Relaxed surfaces of CdEr2S4 (Fd-3m)

Miller indices refer to the conventional cell with roughly a = 11.2 Å. A slab's termination, or an adsorbate's site, needn't be the most stable one. Unless it was free, the lattice is the bulk crystal's, which may come from another functional.

A (311) slab (8 Cd, 16 Er and 32 S atoms), relaxed in r2SCAN with the first 22 atoms held:
56
Lattice="7.8829 0 0 -3.9415 13.0724 0 0 0 28.7252" pbc="T T F"
Er 0 3.565 11.918
Er 3.941 3.565 11.918
Er 1.971 10.101 11.918
Cd -1.971 7.725 12.338
S 1.971 5.276 12.631
S 5.912 5.205 12.783
S 0.119 11.848 12.834
S 3.823 11.848 12.834
Er 5.912 0.594 13.598
S -0.119 2.413 14.363
S 4.06 2.413 14.363
S 1.971 9.056 14.413
S -1.971 8.985 14.565
Cd 1.971 6.536 14.859
Er 5.912 4.159 15.279
Er 0 10.696 15.279
Er 3.941 10.696 15.279
Cd 1.971 1.783 15.699
S 1.971 12.407 15.993
S -1.971 12.335 16.145
S -0.119 5.906 16.195
S 4.06 5.906 16.195
S 3.732 1.356 7.352
S -1.989 8.017 7.515
S 1.97 7.911 7.899
Er 2.276 2.889 8.658
Cd 6.054 5.894 8.678
Er -0.053 9.441 8.674
Er 3.98 9.462 8.683
Cd 4.962 0.462 9.226
S -1.967 11.223 9.161
S 0.205 4.577 9.304
S 3.906 4.746 9.436
S 1.937 11.174 9.372
Er 1.967 6.529 10.149
S 2.005 1.873 11.004
S 0.108 8.288 11.004
S 3.822 8.311 11.007
S 5.908 1.855 11.161
Cd -1.992 12.278 11.429
Er -1.916 7.682 17.058
S -0.12 9.599 17.746
S 4.101 9.552 17.698
S 5.806 3.101 17.77
S 1.917 3.071 17.864
Cd 5.695 0.587 18.379
Cd 1.999 8.412 18.432
Er 3.877 4.878 18.563
Er -1.982 11.411 18.587
Er -0.073 4.738 18.908
S 5.812 6.442 19.335
S 3.856 12.754 19.492
S 1.96 6.335 19.62
S 3.616 0.006 19.715
Er 1.507 1.606 19.996
S 0.266 3.46 21.078

A (100) slab (8 Cd, 16 Er and 32 S atoms), relaxed in r2SCAN with the first 26 atoms held:
56
Lattice="7.8829 0 0 0 15.7659 0 0 0 26.4282" pbc="T T F"
S 3.941 0.119 11.737
S 3.941 3.823 11.737
S 3.941 8.002 11.737
S 3.941 11.706 11.737
Er 1.971 1.971 11.821
Er 5.912 1.971 11.821
Er 1.971 9.854 11.821
Er 5.912 9.854 11.821
S 0 0.119 11.905
S 0 3.823 11.905
S 0 8.002 11.905
S 0 11.706 11.905
Cd 3.941 5.912 13.214
Cd 3.941 13.795 13.214
S 1.852 1.971 14.524
S 6.031 1.971 14.524
S 1.852 9.854 14.524
S 6.031 9.854 14.524
Er 0 0 14.608
Er 0 3.941 14.608
Er 0 7.883 14.608
Er 0 11.824 14.608
S 1.852 5.912 14.692
S 6.031 5.912 14.692
S 1.852 13.795 14.692
S 6.031 13.795 14.692
S 2.103 5.961 8.786
S 5.78 5.961 8.786
S 2.103 13.747 8.786
S 5.78 13.747 8.786
Cd 0 1.971 8.897
S 2.328 1.971 9.005
S 5.555 1.971 9.005
Er 3.941 7.961 9.148
S 2.128 9.854 9.147
S 5.755 9.854 9.147
Er 3.941 11.746 9.148
Er 3.941 4.25 9.183
Er 3.941 15.457 9.183
Cd 0 6.149 10.164
Cd 0 13.558 10.164
Cd 3.941 9.854 16.113
Cd 3.941 1.971 16.249
Er 2.094 6.059 17.261
Er 5.789 6.059 17.261
S 0 7.644 17.282
S 0 12.064 17.282
Er 2.094 13.648 17.261
Er 5.789 13.648 17.261
S 0 4.271 17.428
S 0 15.437 17.428
Cd 0 1.971 17.649
S 3.941 4.136 17.559
S 3.941 15.571 17.559
S 3.941 7.821 17.651
S 3.941 11.886 17.651

A (310) slab (12 Cd, 24 Er and 48 S atoms), relaxed in r2SCAN with the first 32 atoms held:
84
Lattice="11.1482 0 0 0 17.6268 0 0 0 25.1341" pbc="T T F"
S 2.871 3.419 10.443
S 2.703 12.233 10.443
S 5.658 6.116 11.165
S 11.064 14.93 11.165
Cd 9.755 1.763 11.272
Er 8.361 6.169 11.272
Cd 6.968 10.576 11.272
Er 8.361 14.983 11.272
S 11.064 6.222 11.378
S 5.658 15.036 11.378
S 2.871 0.106 12.1
S 2.703 8.92 12.1
Er 5.574 0 12.153
S 8.445 8.707 12.206
Er 0 8.813 12.153
S 8.277 17.521 12.206
S 5.49 2.591 12.928
S 0.084 11.404 12.928
Er 2.787 2.644 13.034
Cd 4.181 7.051 13.034
Er 2.787 11.457 13.034
Cd 1.394 15.864 13.034
S 0.084 2.697 13.14
S 5.49 11.511 13.14
Er 0 5.288 13.916
S 8.445 5.394 13.862
Er 5.574 14.101 13.916
S 8.277 14.208 13.862
S 2.703 5.182 13.969
S 2.871 13.995 13.969
S 11.064 7.879 14.691
S 5.658 16.692 14.691
S 11.047 5.28 7.458
S 5.675 14.093 7.458
S 5.892 4.584 7.81
S 10.831 13.398 7.81
Er 8.489 4.724 7.964
Er 8.233 13.537 7.964
S 2.9 7.269 8.487
Cd 10.759 7.529 8.499
S 2.674 16.082 8.487
Cd 5.963 16.342 8.499
S 8.191 7.154 8.719
S 8.531 15.968 8.719
Er 5.492 7.068 8.78
Er 0.082 15.882 8.78
S 0.032 0.876 9.288
S 5.542 9.689 9.288
Cd 1.542 5.28 9.435
Cd 4.032 14.094 9.435
S 5.364 0.905 9.504
S 0.21 9.718 9.504
Er 2.61 0.812 9.635
Er 2.964 9.626 9.635
Er 5.588 3.51 10.31
S 8.323 3.644 10.273
Er 11.134 12.323 10.31
S 8.399 12.458 10.273
Cd 7.05 3.479 14.881
S 5.608 8.006 14.874
Cd 9.672 12.293 14.881
S 11.114 16.819 14.874
Er 8.368 7.935 15.073
Er 8.354 16.749 15.073
S 2.606 1.79 15.648
Er 10.998 1.873 15.568
S 2.968 10.603 15.648
Er 5.724 10.686 15.568
S 8.456 1.647 15.757
S 8.266 10.461 15.757
Cd 1.933 8.348 16.114
Cd 3.641 17.162 16.114
S 0.136 4.324 16.392
S 5.438 13.137 16.392
Er 2.748 4.414 16.47
Er 2.826 13.228 16.47
S 5.36 4.103 16.652
S 0.214 12.916 16.652
Er 5.616 6.586 17.083
Er 11.106 15.399 17.083
S 7.983 7.205 17.473
S 8.739 16.018 17.473
S 3.015 6.796 17.668
S 2.559 15.609 17.668

A (111) slab (8 Cd, 16 Er and 32 S atoms), relaxed in r2SCAN:
56
Lattice="7.8829 0 0 0 13.6536 0 0 0 28.1528" pbc="T T F"
Er 5.912 3.309 8.046
S 1.971 8.162 9.087
S 0.22 11.338 9.145
S 3.721 11.338 9.145
S 5.912 1.224 9.339
S 4.055 4.407 9.259
S 7.769 4.407 9.259
S 5.912 7.893 9.373
S 1.971 1.22 9.499
Cd 1.971 5.842 9.531
Cd 5.912 12.177 9.523
Er 0.01 9.141 10.621
Er 3.931 9.141 10.621
Er 1.971 12.502 10.735
Er 5.912 5.796 10.903
Er 0.065 2.184 11.005
Er 3.876 2.184 11.005
S 1.971 10.213 12.207
S 5.912 3.439 12.296
S 5.912 10.159 12.298
S 4.014 6.919 12.362
S 7.81 6.919 12.362
S 0.109 0.007 12.49
S 3.832 0.007 12.49
S 1.971 3.289 12.519
Cd 1.971 5.739 13.356
Cd 5.912 12.452 13.452
Er 5.912 8.087 13.971
Er 1.971 1.015 14.181
Cd 1.971 10.304 14.7
Cd 5.912 3.363 14.797
S 5.912 5.813 15.633
S 4.051 9.096 15.663
S 7.773 9.096 15.663
S 0.073 2.183 15.791
S 3.869 2.183 15.791
S 1.971 5.664 15.857
S 5.912 12.544 15.946
S 1.971 12.597 15.855
Er 4.007 6.919 17.148
Er 7.818 6.919 17.148
Er 1.971 3.306 17.25
Er 5.912 10.254 17.418
Er 3.952 13.615 17.531
Er 7.873 13.615 17.531
Cd 5.912 3.261 18.622
Cd 1.971 10.579 18.63
S 5.912 7.882 18.654
S 1.971 1.21 18.779
S 1.971 7.878 18.814
S 0.114 4.695 18.893
S 3.828 4.695 18.893
S 4.162 11.418 19.007
S 7.663 11.418 19.007
S 5.912 0.94 19.066
Er 1.971 5.793 20.107

A (310) slab (12 Cd, 24 Er and 48 S atoms), relaxed in r2SCAN:
84
Lattice="11.1482 0 0 0 17.6268 0 0 0 25.9623" pbc="T T F"
S 7.977 3.879 7.515
S 3.195 3.399 7.629
Er 5.437 4.187 8.247
S 11.026 14.885 8.224
S 5.767 6.768 8.565
S 5.993 15.06 8.641
S 11.061 6.267 8.744
Er 8.478 6.178 8.789
Er 8.652 15.214 8.876
Cd 9.102 2.332 9.045
S 2.753 9.01 9.258
S 2.938 17.569 9.416
S 8.259 0.045 9.641
S 8.61 8.756 9.554
Cd 6.112 9.14 9.604
Er 5.493 17.432 9.644
Er 0.158 8.751 9.672
Er 2.74 2.46 9.968
Cd 1.229 15.802 10.034
S 5.514 2.514 10.242
S 0.113 11.316 10.199
S 0.041 2.656 10.395
Cd 3.877 7.1 10.415
S 5.449 11.408 10.384
Er 2.692 11.364 10.47
S 2.922 13.944 11.113
Er 5.637 14.033 11.072
S 2.754 5.047 11.197
Er 0.073 5.232 11.16
S 8.369 14.173 11.241
S 8.486 5.379 11.262
Cd 6.96 3.458 12.076
S 11.145 7.789 12.092
Cd 9.861 12.227 12.059
S 5.701 16.575 12.075
S 5.703 8.042 12.175
Er 8.447 8.012 12.2
Er 8.414 16.662 12.271
S 11.105 16.731 12.266
S 2.748 1.859 12.806
Er 0.087 1.66 12.924
S 8.493 1.658 12.987
S 2.918 10.681 12.976
Er 5.662 10.679 13.039
S 8.322 10.48 13.156
S 5.531 13.235 13.696
Er 2.84 13.303 13.692
S 0.129 4.297 13.787
Er 2.873 4.327 13.762
Cd 4.287 0.111 13.904
S 5.57 4.55 13.871
Cd 1.385 8.881 13.887
S 0.127 13.39 13.887
S 2.912 6.96 14.7
S 2.795 15.792 14.721
Er 5.647 7.107 14.803
S 8.329 7.292 14.765
S 8.496 16.022 14.85
Er 0.063 15.933 14.89
Er 8.266 0.975 15.492
Cd 9.451 5.239 15.547
S 11.023 0.931 15.579
S 5.615 9.683 15.567
S 11.088 9.825 15.721
S 5.687 1.023 15.763
Cd 6.803 14.163 15.928
Er 8.314 9.879 15.995
Er 5.732 3.588 16.29
S 2.685 12.293 16.322
Er 11.068 12.533 16.318
Cd 0.538 3.199 16.358
S 3.036 3.583 16.409
S 8.512 12.396 16.546
S 8.327 3.329 16.704
Cd 3.528 10.007 16.917
Er 3.078 14.752 17.086
S 5.487 6.072 17.218
Er 2.904 6.161 17.174
S 0.419 14.906 17.321
S 0.193 5.571 17.397
Er 11.011 8.152 17.715
S 5.452 15.081 17.738
S 8.77 8.94 18.333
S 2.403 8.459 18.448

A (531) slab (12 Cd, 24 Er and 48 S atoms), relaxed in r2SCAN with the first 32 atoms held:
84
Lattice="13.6536 0 0 -2.2756 13.4627 0 0 0 26.5579" pbc="T T F"
S 4.551 4.301 11.295
S 11.515 4.254 11.38
S 10.309 10.835 11.409
S 3.482 11.044 11.522
Cd 9.102 13.078 11.659
Er 9.102 8.462 11.894
Cd 9.102 3.846 12.13
S 1.069 5.881 12.266
S 7.896 6.09 12.379
S 6.69 12.67 12.408
S 0 12.624 12.493
Er 0 3.462 12.836
Er -1.138 10.193 12.836
Er 5.689 10.193 12.836
S 11.378 7.763 13.18
S 5.758 0.834 13.293
S 4.688 7.716 13.265
S 12.584 1.043 13.407
Cd 4.551 3.077 13.543
Er 2.276 11.924 13.778
Cd 2.276 7.308 14.014
S 7.896 9.343 14.15
S 2.138 2.669 14.292
S 1.069 9.551 14.264
S 9.102 2.623 14.377
Er 1.138 0.192 14.721
Er 7.965 0.192 14.721
Er 6.827 6.924 14.721
S 4.551 11.224 15.064
S 11.515 11.178 15.149
S 12.584 4.296 15.178
S 5.758 4.505 15.291
S 10.39 3.662 7.544
S 3.377 3.931 7.782
S -1.244 12.28 8.298
S 5.457 12.898 8.321
Er 9.372 1.511 8.548
S 6.798 5.56 8.648
S -0.106 5.638 8.725
Cd 9.235 5.564 8.662
Er 5.389 3.277 9.056
Er 12.528 3.284 9.152
Er 11.591 10.178 9.23
S 3.557 7.313 9.343
S 11.561 0.726 9.43
Cd 6.486 11.133 9.419
S 4.588 0.803 9.542
S 10.341 7.709 9.548
Er 2.25 4.965 9.776
Cd 2.141 0.268 9.962
S 7.852 2.431 10.404
Cd 2.411 9.07 10.437
S 1.026 2.571 10.521
S 6.851 9.131 10.598
S -0.082 9.212 10.57
Er 6.626 0.093 10.815
Er 5.659 6.622 10.754
Er -1.096 6.693 10.884
Cd 11.471 6.55 15.386
Er 11.48 1.935 15.668
S 7.966 12.94 15.953
Cd 9.174 10.529 16.109
S 1.082 12.692 16.089
S 2.355 6.074 16.244
S 8.991 6.226 16.207
Er -0.025 10.272 16.52
Er 8.081 3.69 16.741
Er 1.115 3.568 16.837
Cd 3.801 9.542 16.751
S 0.003 1.179 16.916
S 5.556 7.753 17.021
Cd 4.504 1.185 17.063
S 7.075 1.047 17.181
S 12.267 8.127 17.197
Er 4.639 5.202 17.482
S 10.148 2.515 18.008
Er 9.313 0.183 18.138
Er 0.778 7.051 18.058
S 3.418 3.007 18.173
Er 7.847 7.476 18.176
S 1.887 9.504 18.261
S 8.326 10.019 18.389
S 6.93 5.043 18.802
S 0.399 4.805 18.998

A (210) slab (20 Cd, 40 Er and 80 S atoms), relaxed in r2SCAN with the first 54 atoms held:
140
Lattice="13.6536 0 0 -4.5512 20.3536 0 0 0 27.744" pbc="T T F"
S 11.378 7.216 11.89
S 2.276 17.393 11.89
S 2.138 2.005 12.04
S 4.688 7.154 11.965
Er -1.138 9.668 12.002
Er 5.689 9.668 12.002
S 6.69 12.182 12.04
S 9.24 17.331 11.965
Er -3.413 19.845 12.002
Er 3.413 19.845 12.002
S 9.102 1.943 12.115
S 0 12.12 12.115
Cd 2.276 6.615 12.626
Cd 6.827 16.792 12.626
S 7.896 8.589 13.136
S -1.206 18.766 13.136
Er 11.378 1.018 13.249
S 12.584 3.439 13.211
Er 6.827 6.106 13.249
Er 2.276 11.195 13.249
S 3.482 13.616 13.211
Er -2.276 16.283 13.249
S 1.069 8.773 13.286
S 5.62 18.95 13.286
S 5.758 3.623 13.361
S 10.309 13.8 13.361
Cd 11.378 5.597 13.872
Cd 2.276 15.774 13.872
S 0 0.092 14.383
S 4.551 10.269 14.383
S 6.964 0.031 14.458
Er 1.138 2.544 14.495
Er 7.965 2.544 14.495
S 8.965 5.058 14.533
S -2.138 10.207 14.458
Er -1.138 12.721 14.495
Er 5.689 12.721 14.495
S -0.137 15.235 14.533
S 2.276 4.996 14.608
S 6.827 15.173 14.608
Cd 9.102 9.668 15.118
Cd 0 19.845 15.118
S 10.172 1.465 15.629
S 1.069 11.642 15.629
Er 4.551 4.071 15.742
S 5.758 6.492 15.704
Er 0 9.159 15.742
Er 9.102 14.248 15.742
S -3.345 16.669 15.704
Er 4.551 19.336 15.742
S 3.345 1.649 15.779
S 7.896 11.826 15.779
S -1.069 6.676 15.854
S 3.482 16.853 15.854
S 7.888 2.394 7.891
S -1.202 12.575 7.897
S 3.529 7.272 8.032
S 8.14 17.472 8.006
S 0.918 2.975 8.099
S 5.539 13.158 8.183
S 10.374 7.937 8.321
S 1.333 18.094 8.345
Er 7.084 0.126 8.524
Er -2.099 10.35 8.527
Er 7.035 15.071 8.604
Er 2.534 4.968 8.678
Cd 1.919 1.041 8.938
S 4.737 4.083 9.412
Cd 2.454 9.024 9.376
S 9.298 14.241 9.394
Cd 7.012 19.101 9.415
S 11.388 4.176 9.475
S -0.07 9.015 9.528
Er -1.431 6.62 9.564
Er 5.681 6.638 9.605
S 6.747 8.995 9.641
S 2.288 14.324 9.586
Er -3.501 16.662 9.613
Er 3.192 16.689 9.582
S -2.275 19.151 9.566
S 4.518 19.186 9.576
Cd 8.945 3.409 9.853
Cd -0.093 13.532 9.854
Er 4.489 13.226 10.523
S 0.975 5.612 10.631
Er 9.018 8.172 10.635
S 5.574 15.803 10.631
S 5.749 0.412 10.745
Er -0.239 3.179 10.657
S -1.226 15.92 10.726
Er 0.042 18.265 10.689
S 12.63 0.573 10.786
S 7.883 5.687 10.781
S 10.311 10.586 10.789
S 3.465 10.706 10.861
Cd 4.568 2.589 11.411
Cd 9.062 12.761 11.406
Cd 4.551 8.763 16.305
Cd 9.155 18.796 16.379
S 6.8 3.154 16.922
S -2.282 13.291 16.885
S 0.153 3.085 16.99
S 2.173 8.106 17.006
S 4.679 13.211 17
S 6.702 18.31 16.966
Er 8.22 5.463 17.114
Er 1.109 5.583 17.065
S 9.216 8.008 17.106
Er 5.736 15.713 17.111
S 0.106 18.255 17.109
Er -1.096 15.735 17.232
Cd 11.338 2.29 17.902
Cd 2.221 12.56 17.883
Er 2.275 1.936 18.144
Er 6.844 12.21 18.137
S 7.887 14.573 18.106
S 3.327 4.503 18.162
Er 11.54 6.928 18.18
S -1.237 9.543 18.192
S 1.159 14.823 18.216
Er 2.387 17.056 18.156
S 3.357 19.703 18.189
S 10.334 4.655 18.283
S -3.537 20.05 18.324
Cd 6.205 1.162 18.356
Cd 5.092 6.159 18.445
S 5.571 9.745 18.355
Cd 10.722 11.448 18.361
Er 7.72 8.728 19.082
Er -1.425 18.876 19.12
Er 1.075 8.946 19.227
Er 5.67 19.054 19.223
S 0.124 6.428 19.411
S 4.643 16.598 19.41
S -1.921 16.499 19.535
S 7.193 6.213 19.58
S 4.197 0.937 19.72
S 8.748 11.022 19.738
S 2.26 11.027 19.815
S 11.275 0.873 19.877
